Relaxed structures from a DFT study of one H2 molecule on free-standing graphene with a six-atom hole (one ring)

They can include metastable forms, forms that only their symmetry keeps from distorting, and reference structures, such as a clean host or a free molecule. Many lattices were held, and may come from another functional. Learned potentials proposed many of the starting structures, and made any amorphous part.

A sheet (66 C and 2 H atoms), relaxed in r2SCAN+rVV10:
68
Lattice="14.7365 0 0 -7.3683 12.7622 0 0 0 14" pbc="T T F"
C 3.683 0.716 0.083
C 6.144 0.711 0.085
C 8.591 0.711 0.083
C 11.051 0.716 0.078
C 4.917 1.426 0.084
C 7.367 1.42 0.084
C 9.817 1.426 0.081
C 2.532 1.465 0.08
C 12.202 1.465 0.073
C 2.459 2.837 0.08
C 4.913 2.84 0.084
C 7.367 2.842 0.084
C 9.821 2.84 0.082
C 12.276 2.836 0.076
C -0.001 2.928 0.073
C -1.225 3.55 0.075
C 1.223 3.55 0.078
C 3.691 3.551 0.083
C 6.144 3.55 0.085
C 8.59 3.55 0.083
C 11.043 3.55 0.08
C -1.228 4.974 0.08
C 1.226 4.974 0.081
C 3.685 4.97 0.084
C 6.142 4.964 0.085
C 8.592 4.964 0.084
C 11.05 4.97 0.082
C -2.46 5.678 0.082
C -0.001 5.677 0.082
C 2.458 5.678 0.083
C 4.91 5.675 0.085
C 7.367 5.669 0.085
C 9.824 5.675 0.083
C -2.458 7.092 0.083
C -0.001 7.098 0.083
C 2.456 7.092 0.084
C 4.908 7.089 0.085
C 7.367 7.09 0.085
C 9.826 7.089 0.084
C -3.684 7.797 0.084
C -1.226 7.803 0.084
C 1.224 7.804 0.084
C 3.681 7.797 0.085
C 6.141 7.793 0.085
C 8.593 7.793 0.085
C -3.677 9.217 0.084
C -1.224 9.217 0.084
C 1.222 9.217 0.084
C 3.675 9.217 0.084
C 6.143 9.217 0.084
C 8.591 9.217 0.084
C 7.367 9.841 0.084
C -4.91 9.931 0.084
C -2.455 9.927 0.084
C -0.001 9.925 0.084
C 2.453 9.927 0.084
C 4.907 9.931 0.083
C -4.837 11.302 0.083
C -2.451 11.341 0.084
C -0.001 11.347 0.084
C 2.449 11.341 0.083
C 4.835 11.302 0.079
C -3.686 12.051 0.084
C -1.225 12.056 0.084
C 1.222 12.056 0.083
C 3.683 12.051 0.08
H -0.245 0.539 2.014
H -0.252 0.442 2.752

A sheet (66 C and 2 H atoms), relaxed in r2SCAN+rVV10:
68
Lattice="14.7365 0 0 -7.3683 12.7622 0 0 0 14" pbc="T T F"
C 3.684 0.711 7
C 6.144 0.706 7
C 8.59 0.705 7
C 11.05 0.706 7
C 4.918 1.422 7
C 7.367 1.415 7
C 9.816 1.42 7
C 2.534 1.461 7
C 12.191 1.467 7.001
C 2.46 2.833 7
C 4.913 2.836 7
C 7.366 2.838 7
C 9.82 2.835 7.001
C 12.272 2.835 7.001
C -0.001 2.924 7.001
C -1.226 3.546 7.001
C 1.223 3.547 7
C 3.692 3.548 7
C 6.144 3.547 7
C 8.589 3.546 7
C 11.04 3.548 7.001
C -1.227 4.97 7.001
C 1.227 4.971 7
C 3.686 4.968 7
C 6.142 4.961 7
C 8.591 4.96 7
C 11.049 4.967 7.001
C -2.461 5.674 7
C 0 5.673 7
C 2.46 5.677 7
C 4.911 5.675 7
C 7.366 5.666 7
C 9.824 5.671 7
C -2.458 7.087 7
C 0 7.094 7
C 2.459 7.091 7
C 4.911 7.09 6.999
C 7.366 7.087 7
C 9.826 7.083 7
C -3.684 7.791 7
C -1.225 7.799 7
C 1.225 7.8 7
C 3.684 7.798 6.999
C 6.143 7.799 6.999
C 8.593 7.788 7
C -3.678 9.211 7
C -1.223 9.212 7
C 1.224 9.212 7
C 3.683 9.22 6.999
C 6.156 9.218 6.999
C 8.581 9.201 7
C -4.913 9.922 7
C -2.455 9.922 7
C 0 9.92 7
C 2.455 9.923 7
C 4.906 9.94 6.999
C 7.375 9.883 6.999
H 7.42 10.965 6.999
C -4.826 11.292 7
C -2.447 11.335 7
C -0.001 11.343 7
C 2.448 11.336 7
C 4.872 11.328 7
H 5.786 11.908 7
C -3.681 12.045 7
C 3.678 12.032 7
C -1.223 12.052 7
C 1.221 12.051 7

A sheet (66 C and 2 H atoms), relaxed in r2SCAN+rVV10:
68
Lattice="14.7365 0 0 -7.3683 12.7622 0 0 0 14" pbc="T T F"
C 3.687 0.714 5.742
C 6.147 0.709 5.743
C 8.594 0.709 5.742
C 11.055 0.714 5.738
C 4.92 1.424 5.743
C 7.37 1.418 5.743
C 9.82 1.424 5.74
C 2.534 1.462 5.74
C 12.206 1.463 5.737
C 2.461 2.834 5.742
C 4.916 2.838 5.744
C 7.37 2.84 5.743
C 9.824 2.838 5.741
C 12.278 2.835 5.739
C 0.001 2.926 5.739
C -1.223 3.549 5.74
C 1.225 3.548 5.741
C 3.694 3.548 5.743
C 6.147 3.549 5.743
C 8.593 3.549 5.742
C 11.046 3.549 5.74
C -1.225 4.973 5.741
C 1.228 4.972 5.742
C 3.687 4.968 5.743
C 6.145 4.962 5.742
C 8.595 4.962 5.741
C 11.052 4.969 5.741
C -2.458 5.677 5.741
C 0.001 5.676 5.742
C 2.46 5.676 5.743
C 4.913 5.673 5.742
C 7.37 5.667 5.741
C 9.826 5.674 5.741
C -2.456 7.091 5.741
C 0.001 7.096 5.742
C 2.458 7.09 5.742
C 4.91 7.087 5.741
C 7.37 7.088 5.74
C 9.828 7.088 5.741
C -3.681 7.796 5.741
C -1.224 7.802 5.742
C 1.226 7.802 5.742
C 3.683 7.795 5.741
C 6.143 7.791 5.74
C 8.596 7.792 5.74
C -3.675 9.216 5.741
C -1.222 9.215 5.743
C 1.225 9.215 5.742
C 3.677 9.214 5.74
C 6.145 9.215 5.738
C 8.593 9.216 5.739
C 7.369 9.839 5.737
C -4.907 9.93 5.739
C -2.453 9.926 5.742
C 0.001 9.923 5.743
C 2.455 9.925 5.741
C 4.909 9.928 5.738
C -4.834 11.302 5.739
C -2.448 11.339 5.743
C 0.002 11.346 5.743
C 2.452 11.339 5.74
C 4.838 11.3 5.737
C -3.682 12.05 5.741
C 3.686 12.049 5.738
C -1.221 12.055 5.743
C 1.225 12.055 5.742
H 0.153 0.088 7.557
H 7.32 12.73 8.263

A sheet (66 C and 2 H atoms), relaxed in r2SCAN+rVV10:
68
Lattice="14.7365 0 0 -7.3683 12.7622 0 0 0 14" pbc="T T F"
C 3.687 0.715 5.918
C 6.147 0.71 5.92
C 8.594 0.71 5.918
C 11.055 0.715 5.913
C 4.921 1.425 5.92
C 7.371 1.419 5.919
C 9.82 1.425 5.916
C 2.535 1.464 5.916
C 12.207 1.463 5.91
C 2.463 2.835 5.917
C 4.917 2.839 5.92
C 7.371 2.841 5.919
C 9.825 2.839 5.916
C 12.279 2.835 5.912
C 0.003 2.926 5.912
C -1.222 3.549 5.913
C 1.227 3.549 5.915
C 3.695 3.55 5.919
C 6.147 3.549 5.919
C 8.594 3.549 5.918
C 11.047 3.549 5.915
C -1.224 4.973 5.916
C 1.229 4.973 5.917
C 3.688 4.969 5.918
C 6.146 4.963 5.918
C 8.596 4.963 5.917
C 11.053 4.969 5.916
C -2.457 5.677 5.916
C 0.002 5.676 5.917
C 2.461 5.677 5.918
C 4.914 5.674 5.918
C 7.371 5.668 5.917
C 9.828 5.674 5.916
C -2.454 7.091 5.917
C 0.002 7.097 5.918
C 2.459 7.091 5.918
C 4.912 7.088 5.917
C 7.371 7.089 5.916
C 9.83 7.088 5.916
C -3.68 7.796 5.917
C -1.223 7.802 5.918
C 1.227 7.802 5.918
C 3.685 7.796 5.917
C 6.144 7.792 5.915
C 8.597 7.792 5.915
C -3.674 9.216 5.917
C -1.221 9.216 5.919
C 1.226 9.216 5.918
C 3.678 9.216 5.916
C 6.147 9.216 5.912
C 8.595 9.216 5.913
C 7.371 9.839 5.91
C -4.906 9.93 5.915
C -2.452 9.926 5.918
C 0.002 9.924 5.919
C 2.456 9.926 5.917
C 4.911 9.93 5.913
C -4.834 11.302 5.914
C -2.447 11.34 5.919
C 0.002 11.346 5.919
C 2.452 11.34 5.916
C 4.838 11.301 5.91
C -3.682 12.05 5.917
C -1.221 12.055 5.92
C 1.226 12.055 5.918
C 3.686 12.05 5.913
H 0.367 0.117 7.962
H 7.038 12.654 8.09
